Relaxed structures: amorphous Hf60Ta24Nb16 oxide

A learned potential made each cell by melting and quenching, and DFT then relaxed it at 0 K.

A cell of the glass, with its volume free (Hf19Nb5O68Ta7), relaxed in r2SCAN+rVV10:
99
Lattice="10.8729 0 0 0 10.8729 0 0 0 10.8729" pbc="T T T"
O 9.994 3.33 0.074
Hf 7.527 6.376 0.117
O 3.423 8.628 0.099
O 0.5 8.159 0.35
Hf 9.515 1.032 0.627
Nb 5.016 4.924 0.56
O 1.043 5.367 0.554
O 5.558 6.879 0.773
O 9.118 9.81 0.764
O 6.821 4.709 1.005
O 7.3 0.766 1.086
O 6.118 9.465 1.433
O 0.259 0.216 1.503
O 1.486 2.594 1.48
O 4.285 0.829 1.602
Nb 0.38 4.055 1.558
Hf 2.232 0.734 1.722
O 3.051 6.641 1.654
O 8.229 7.173 1.786
Hf 4.41 8.222 1.824
Hf 0.046 9.122 1.958
Ta 5.892 0.479 2.44
O 9.443 1.936 2.449
O 4.547 4.418 2.368
O 2.03 9.507 2.57
O 6.168 2.288 2.876
O 9.925 4.429 3.009
O 10.722 7.287 3.113
O 1.491 4.774 3.169
O 9.319 9.384 3.338
O 4.477 9.814 3.36
Hf 3.257 5.748 3.522
Nb 8.752 7.667 3.493
O 4.717 7.252 3.61
O 2.186 0.979 3.673
Ta 9.549 2.774 4.08
Nb 5.605 3.701 4.066
O 6.574 10.757 4.234
O 6.887 4.913 4.511
Hf 0.245 5.837 4.512
Ta 2.635 10.191 4.478
O 7.247 7.834 4.635
O 2.06 6.699 4.799
O 4.054 4.418 4.853
O 9.159 6.286 4.871
Hf 5.507 8.819 4.902
O 10.663 1.575 5.035
O 8.015 2.374 5.023
O 5.432 2.284 5.373
O 1.22 9.45 5.419
O 10.617 4.009 5.463
O 3.648 8.732 5.635
O 3.546 0.476 5.694
Hf 6.951 0.89 5.985
Hf 7.606 6.048 6.171
O 0.193 6.929 6.541
O 5.864 7.209 6.583
Hf 2.027 7.901 6.584
O 6.045 9.955 6.595
Ta 0.204 2.533 6.674
Hf 3.96 2.016 6.797
O 8.53 10.862 6.907
O 2.116 2.913 6.967
O 3.004 6.141 7.249
O 6.45 4.734 7.26
O 8.229 7.615 7.415
O 0.629 0.764 7.519
O 9.089 5.211 7.563
O 5.986 1.824 7.7
O 9.458 2.383 7.691
O 4.226 3.924 7.974
Hf 4.843 6.087 7.983
Hf 6.612 8.698 8.035
Nb 9.786 0.036 8.296
O 3.516 0.762 8.333
Hf 10.058 7.036 8.259
O 2.369 8.849 8.343
O 0.364 3.802 8.353
O 10.179 9.127 8.494
Hf 2.251 4.628 8.578
Ta 6.052 3.444 8.746
O 4.881 7.994 8.719
O 1.019 6.34 9.033
Ta 9.45 3.996 9.11
Hf 1.797 1.405 9.256
Hf 3.773 9.777 9.347
O 7.788 3.184 9.443
O 5.915 10.158 9.491
O 6.13 5.471 9.56
O 8.386 0.307 9.657
O 10.748 0.988 9.868
O 2.372 3.123 9.857
O 3.553 5.677 9.914
O 9.216 5.806 9.945
O 7.565 8.205 9.953
O 5.113 3.291 10.411
O 2.494 0.12 10.574
Hf 2.031 7.065 10.713
Ta 7.343 9.933 10.853

A cell of the glass, with its volume free (Hf18Nb5O66Ta7), relaxed in r2SCAN+rVV10:
96
Lattice="10.6867 0 0 0 10.6867 0 0 0 10.6867" pbc="T T T"
O 3.323 8.537 0.139
Ta 5.535 5.722 0.306
O 8.434 0.742 0.462
O 0.396 9.705 0.544
Nb 2.402 3.604 0.729
O 8.346 8.61 0.732
O 4.039 4.61 0.765
Hf 7.463 2.521 0.956
O 5.78 1.55 1.304
O 7.192 6.177 1.462
O 5.166 9.646 1.512
O 4.831 6.834 1.72
Hf 9.493 10.252 1.656
O 3.098 2.23 1.754
O 1.786 7.177 1.769
O 1.001 3.934 1.853
Hf 6.645 8.139 2.036
Nb 4.25 0.75 2.153
O 8.714 3.451 2.225
Hf 3.506 8.254 2.248
O 9.796 6.072 2.402
O 10.387 1.114 2.484
O 2.748 10.158 2.612
O 6.274 4.081 2.866
O 7.831 9.862 2.887
Ta 0.401 7.196 3.01
Hf 10.413 2.896 3.243
Hf 7.99 5.323 3.153
O 10.198 8.85 3.231
O 5.134 8.278 3.643
O 7.702 7.349 3.69
O 4.459 0.715 3.93
O 3.65 3.219 4.16
O 2.653 8.234 4.233
O 4.444 5.83 4.403
Ta 5.285 4.114 4.468
O 9.345 4.441 4.545
Ta 8.4 9.043 4.539
O 0.837 6.461 4.639
O 1.016 3.673 4.717
Hf 2.773 10.294 4.834
O 1.583 1.29 4.912
O 9.515 1.961 4.927
O 7.019 5.129 5.199
Nb 4.267 7.527 5.242
O 6.301 2.61 5.349
O 6.899 9.668 5.319
Ta 2.529 2.95 5.731
O 9.553 9.998 5.718
O 9.175 7.502 5.839
Hf 8.199 3.217 5.934
Hf 0.167 5.167 5.915
O 4.212 9.455 5.971
O 5.895 7.448 6.247
O 1.251 9.712 6.206
Hf 10.66 0.954 6.333
O 4.363 4.043 6.432
O 3.684 1.481 6.487
Hf 7.613 6.562 6.702
O 1.888 4.463 6.841
O 3.43 6.624 6.866
O 9.031 4.888 7.04
Hf 5.944 9.649 7.126
Hf 10.518 8.673 7.203
Hf 5.443 2.308 7.309
O 6.962 0.843 7.372
O 1.454 2.069 7.351
O 9.275 2.152 7.396
O 0.394 6.592 7.367
O 6.92 3.648 7.638
O 7.688 8.534 7.647
Nb 3.538 5.174 8.012
O 9.976 10.436 8.167
O 4.815 8.722 8.471
O 4.789 0.696 8.58
O 1.886 10.607 8.562
Nb 2.868 1.508 8.689
O 4.014 3.174 8.652
Hf 8.416 0.815 8.823
O 7.465 6.301 8.778
O 1.361 8.243 8.939
Hf 8.257 4.41 9.025
O 4.881 5.789 9.164
O 9.648 7.807 9.199
Hf 0.537 6.38 9.311
O 2.216 5.252 9.461
O 7.025 9.995 9.485
Ta 7.812 8.132 9.598
O 8.279 2.572 9.767
O 9.935 5.021 9.838
O 1.836 2.481 10.025
Hf 4.989 9.766 10.061
Ta 1.88 9.572 10.158
O 3.326 0.338 10.54
O 6.759 4.223 10.624
O 6.108 7.748 10.557

A cell of the glass, with its volume free (Hf18Nb4O66Ta8), relaxed in r2SCAN+rVV10:
96
Lattice="10.6525 0 0 0 10.6525 0 0 0 10.6525" pbc="T T T"
O 9.852 9.651 0.094
Hf 8.012 8.712 0.239
O 0.795 5.106 0.276
Nb 4.422 8.478 0.425
O 6.204 7.57 0.48
O 0.874 0.516 0.619
Hf 4.217 3 0.644
O 6.674 10.291 0.592
O 2.903 9.713 0.811
O 5.71 4.516 0.888
O 8.299 4.66 1.064
O 1.013 7.791 1.177
O 8.954 1.791 1.333
O 3.103 4.575 1.429
O 5.872 2.117 1.477
Hf 10.142 3.896 1.474
Nb 1.947 5.978 1.607
O 3.715 7.177 1.636
O 3.208 1.736 1.86
O 8.661 7.904 1.931
Nb 1.646 0.835 2.285
O 4.928 9.338 2.275
Hf 6.888 3.757 2.523
Hf 6.16 0.499 2.596
O 0.562 2.327 2.567
O 0.682 5.239 2.823
O 7.941 10.404 3.069
O 9.036 3.617 3.181
O 10.534 10.478 3.176
Hf 9.206 1.432 3.319
O 2.294 7.136 3.518
Ta 3.876 8.218 3.495
Hf 9.238 8.859 3.48
O 2.524 10.166 3.549
O 7.228 2.034 3.586
O 5.075 3.789 3.597
O 7.359 5.181 4.047
O 5.22 7.106 4.007
O 4.999 0.606 4.277
O 10.406 7.487 4.303
O 2.856 2.196 4.744
Ta 1.002 6.223 4.815
O 7.847 8.399 4.937
O 2.676 5.049 4.994
Ta 3.353 0.402 5.084
O 9.94 2.354 5.065
Ta 3.975 3.779 5.084
Hf 8.773 4.151 5.163
Hf 6.747 6.681 5.285
O 3.948 9.02 5.274
O 10.578 4.885 5.497
O 9.05 0.215 6.048
O 5.349 5.142 6.037
O 1.19 0.22 6.094
O 7.46 3.101 6.329
O 8.277 5.822 6.453
O 1.239 7.155 6.467
Ta 10.444 1.528 6.686
Hf 7.83 9.455 6.827
O 6.328 7.911 6.895
O 3.753 0.327 6.968
O 3.979 3.232 6.988
O 9.517 8.343 7.241
Hf 4.59 8.913 7.267
O 6.137 10.49 7.316
O 3.93 6.828 7.371
Hf 0.674 9.426 7.465
O 1.428 2.383 7.641
O 2.578 8.739 7.587
O 9.707 3.065 7.697
Ta 4.658 4.96 7.822
Hf 9.314 6.505 8.075
Ta 7.7 3.222 8.157
O 10.191 0.385 8.298
O 0.445 5.65 8.324
Ta 2.171 6.899 8.271
Hf 2.978 1.368 8.545
O 5.901 3.56 8.619
O 2.832 5.047 8.617
O 8.233 4.847 8.961
O 5.66 5.97 9.036
O 7.808 9.59 8.973
O 1.835 10.469 9.049
Hf 1.024 3.841 9.058
O 0.623 8.071 9.068
Hf 6.244 0.251 9.332
O 7.824 1.657 9.288
O 4.845 9.272 9.317
O 4.633 1.434 9.754
O 8.465 7.096 9.79
O 2.612 2.889 9.926
O 2.941 7.55 9.975
Hf 9.621 0.999 10.27
O 10.463 2.847 10.3
Hf 6.973 5.714 10.496
Nb 1.208 9.168 10.643

A cell of the glass, with its volume free (Hf18Nb5O66Ta7), relaxed in r2SCAN+rVV10:
96
Lattice="10.7785 0 0 0 10.7785 0 0 0 10.7785" pbc="T T T"
O 0.432 5.106 0.024
O 6.678 7.715 0.047
Ta 1.072 3.255 0.141
O 1.185 7.808 0.226
O 4.104 9.421 0.154
Hf 3.487 0.505 0.439
O 10.241 2.114 0.513
O 9.546 7.315 0.636
O 2.029 1.895 1.004
O 8.841 4.358 1.116
O 7.499 10.221 1.09
Hf 0.461 0.29 1.224
O 5.033 1.362 1.352
Hf 7.954 8.092 1.526
O 2.218 6.223 2.02
Ta 9.341 2.897 2.101
O 2.389 10.621 2.093
Hf 0.467 7.351 2.175
O 7.593 2.015 2.258
O 0.249 9.373 2.347
O 0.468 3.602 2.351
O 7.516 6.399 2.356
O 5.802 4.019 2.459
O 4.795 6.781 2.566
O 9.923 0.957 2.67
Ta 5.641 2.154 2.916
Hf 8.141 0.07 3.095
Ta 6.084 5.679 3.272
O 8.269 8.933 3.267
O 10.28 6.105 3.36
O 3.911 2.426 3.7
Hf 1.876 9.772 3.814
Hf 3.246 6.773 3.925
O 1.495 7.825 3.876
O 6.275 0.548 3.957
O 9.202 3.486 3.984
Hf 0.373 4.553 4.154
O 3.706 8.861 4.18
O 6.661 2.846 4.772
O 2.136 5.284 4.833
O 4.91 5.687 4.857
O 7.428 5.679 4.911
O 8.673 0.403 5.061
O 0.396 10.184 5.138
O 2.993 0.297 5.159
Nb 2.874 2.171 5.309
O 1.021 2.826 5.283
Nb 7.983 3.991 5.489
O 5.966 8.176 5.864
Hf 6.985 1.057 5.957
O 9.853 4.677 6.126
Hf 4.205 9.29 6.093
O 3.443 7.32 6.154
O 4.233 2.822 6.357
O 9.03 8.555 6.404
O 0.58 6.877 6.481
Ta 9.897 10.294 6.455
Hf 5.603 6.264 6.727
O 5.674 10.558 6.68
O 8.188 2.548 6.905
Hf 9.411 6.642 6.931
O 6.85 4.543 7.081
Nb 2.195 6.183 7.11
O 2.205 1.936 7.28
O 10.696 1.068 7.356
Hf 0.115 3.107 7.398
O 8.107 10.771 7.4
Hf 7.058 8.941 7.526
O 1.668 4.369 7.578
O 7.46 6.906 7.57
O 2.889 9.961 7.573
O 4.09 5.23 7.673
O 0.29 9.584 8.013
O 5.131 7.991 8.132
Hf 3.568 3.262 8.33
Ta 1.726 0.361 8.37
Ta 7.326 3.39 8.689
O 9.475 4.05 8.705
O 5.525 2.929 8.764
O 9.96 6.822 8.823
O 2.07 6.899 8.785
O 8.57 8.997 9.14
O 0.847 2.454 9.241
O 6.311 9.959 9.335
O 3.321 1.318 9.366
O 7.864 1.717 9.639
Hf 10.589 8.611 9.723
O 7.32 4.857 9.82
Nb 5.091 8.148 10.045
Nb 7.919 10.639 10.035
O 2.746 4.112 10.207
Hf 9.213 5.449 10.234
O 1.508 10.499 10.21
O 4.249 6.581 10.491
Hf 2.351 6.147 10.716
O 9.827 10.226 10.762

A cell of the glass, with its volume free (Hf18Nb5O66Ta7), relaxed in r2SCAN+rVV10:
96
Lattice="10.9101 0 0 0 10.9101 0 0 0 10.9101" pbc="T T T"
Hf 10.894 2.52 0.036
O 3.588 0.411 0.197
O 6.394 2.593 0.29
O 9.047 5.683 0.42
O 0.132 7.233 0.412
O 7.495 10.746 0.396
Hf 2.581 5.188 0.492
O 0.643 4.391 0.568
O 1.826 9.318 0.704
O 8.994 2.609 0.911
O 6.849 7.376 0.905
Hf 8.915 7.58 1.142
O 9.858 9.596 1.196
O 1.104 1.527 1.382
Ta 2.185 0.077 1.513
O 6.974 4.646 1.65
Hf 7.504 1.501 1.726
Hf 6.102 9.248 1.797
O 2.073 6.548 1.91
Nb 0.9 8.116 1.936
O 4.112 5.149 1.971
O 4.339 2.56 2.155
O 6.027 0.194 2.514
O 4.659 8.125 2.541
O 7.883 8.792 2.643
Nb 5.643 4.175 2.806
O 10.199 7.729 2.859
O 0.723 10.076 2.966
O 3.017 0.229 3.166
O 8.594 0.623 3.176
O 6.772 2.536 3.348
Nb 3.587 6.728 3.25
Hf 9.521 9.783 3.391
O 2.129 8.147 3.547
Ta 3.691 2.023 3.893
O 5.607 5.748 3.855
O 2.013 2.76 4.24
O 2.912 5.298 4.361
Hf 6.726 0.669 4.567
O 4.695 3.551 4.642
O 6.175 9.558 4.659
Ta 1.653 9.706 4.824
O 4.784 0.991 4.99
O 0.299 5.679 5.126
O 3.975 7.252 5.139
O 10.543 9.306 5.145
O 3.483 9.657 5.355
Hf 1.646 4.28 5.549
O 8.346 10.538 5.482
O 1.399 0.374 5.729
Hf 4.703 5.368 5.731
Ta 5.065 8.734 5.855
O 6.007 6.943 6.329
O 1.623 8.324 6.333
O 6.799 1.754 6.373
O 8.673 4.956 6.396
Hf 10.24 6.3 6.687
O 8.767 7.822 6.781
O 2.067 2.651 6.914
O 3.076 4.993 6.908
Nb 9.211 9.652 6.852
O 10.1 1.809 7.146
O 6.001 4.421 7.123
O 0.297 4.546 7.433
O 5.2 9.67 7.472
Hf 0.993 1.076 7.626
Hf 9.425 3.541 7.689
Hf 7.228 6.086 7.746
O 0.021 10.008 7.768
Ta 6.079 2.54 7.856
Nb 1.557 8.672 8.105
O 0.306 7.259 8.412
O 8.39 10.279 8.42
Hf 2.487 3.827 8.549
O 2.372 10.602 8.531
O 9.109 5.82 8.57
O 4.409 3.157 8.738
O 6.396 7.662 8.707
O 7.624 3.024 8.78
O 3.235 8.271 8.785
O 5.363 0.988 9.046
Hf 4.266 10.053 9.174
O 1.194 2.366 9.269
O 1.779 5.449 9.524
O 9.796 3.772 9.692
O 6.641 5.396 9.721
Hf 10.668 5.758 9.953
O 10.28 0.65 10.145
O 8.896 8.315 10.171
Ta 5.709 7.091 10.32
Ta 9.001 10.203 10.326
O 4.067 6.28 10.496
Hf 4.556 2.138 10.668
O 3.086 3.414 10.725
Hf 7.898 4.118 10.775
O 5.191 9.048 10.752

A cell of the glass, with its volume free (Hf18Nb5O66Ta7), relaxed in r2SCAN+rVV10:
96
Lattice="10.7521 0 0 0 10.7521 0 0 0 10.7521" pbc="T T T"
Hf 4.372 10.53 0.227
Hf 7.83 5.08 0.328
O 0.181 9.498 0.382
Hf 4.951 7.293 0.518
Nb 10.201 7.767 0.772
O 4.006 2.905 0.851
Ta 0.919 0.411 1.125
O 0.62 4.673 1.201
O 4.096 5.335 1.254
O 8.597 8.522 1.314
O 2.713 0.231 1.356
O 6.627 6.333 1.403
Hf 7.403 10.23 1.401
O 0.303 2.102 1.674
O 5.433 0.007 2.004
O 7.969 1.395 2.057
O 4.229 8.149 2.057
O 8.355 4.459 2.162
O 0.115 7.318 2.372
Ta 0.463 3.687 2.738
Hf 4.139 3.713 2.699
O 6.139 3.535 2.786
O 0.164 10.463 2.844
Ta 7.88 2.747 3.267
Hf 6.792 5.609 3.345
O 2.186 3.447 3.402
O 7.29 9.983 3.42
O 4.816 5.501 3.714
O 9.739 2.874 3.869
O 10.615 5.15 3.942
Hf 4.048 7.408 3.861
Hf 5.531 0.288 3.963
O 4.232 1.896 3.96
O 2.279 6.724 4.073
O 6.769 7.358 4.217
O 9.634 8.562 4.304
Hf 0.39 7.166 4.383
O 4.375 9.432 4.43
O 7.028 1.748 4.722
O 7.858 4.466 4.674
Ta 0.063 10.353 4.715
O 1.134 1.17 4.905
Hf 7.844 8.834 5.032
O 1.183 8.976 5.211
Hf 2.797 2.096 5.457
Ta 9.603 4.404 5.553
O 9.072 10.626 5.616
O 3.446 4.008 5.674
O 4.371 7.368 5.891
O 6.343 10.272 5.871
O 10.025 6.347 5.957
O 0.538 3.738 6.224
O 9.211 2.532 6.33
O 3.675 0.434 6.37
Nb 4.562 9.224 6.439
Hf 7.763 1.067 6.613
O 5.982 5.459 6.576
Nb 4.059 5.388 6.724
O 8.117 8.118 6.96
O 8.617 4.807 7.311
O 0.35 0.325 7.361
O 2.042 2.13 7.449
Ta 0.088 2.36 7.549
O 2.706 6.317 7.534
O 3.106 9.047 7.561
Hf 9.253 6.683 7.862
O 5.578 8.554 7.859
O 6.912 2.437 8.011
Hf 2.353 0.146 8.118
Hf 6.691 4.533 8.131
O 4.542 4.257 8.252
O 7.476 10.572 8.303
O 9.289 1.36 8.451
O 0.334 6.201 8.47
O 1.168 9.223 8.82
Hf 7.219 8.684 8.877
O 10.674 3.555 9.021
O 7.457 6.34 9.074
Hf 2.429 7.639 9.082
Hf 10.229 10.27 9.164
O 9.29 8.392 9.251
O 3.703 0.693 9.411
Ta 7.711 1.563 9.691
O 2.3 4.347 9.77
O 4.055 6.348 9.76
O 0.88 0.85 9.959
Nb 0.614 5.074 9.999
O 6.077 4.439 10.171
O 8.251 3.225 10.35
Nb 4.122 4.336 10.338
O 3.671 8.763 10.303
O 8.765 0.168 10.639
O 6.231 0.848 10.581
O 1.264 6.936 10.616
O 9.554 6.027 10.684
O 6.266 8.939 10.739
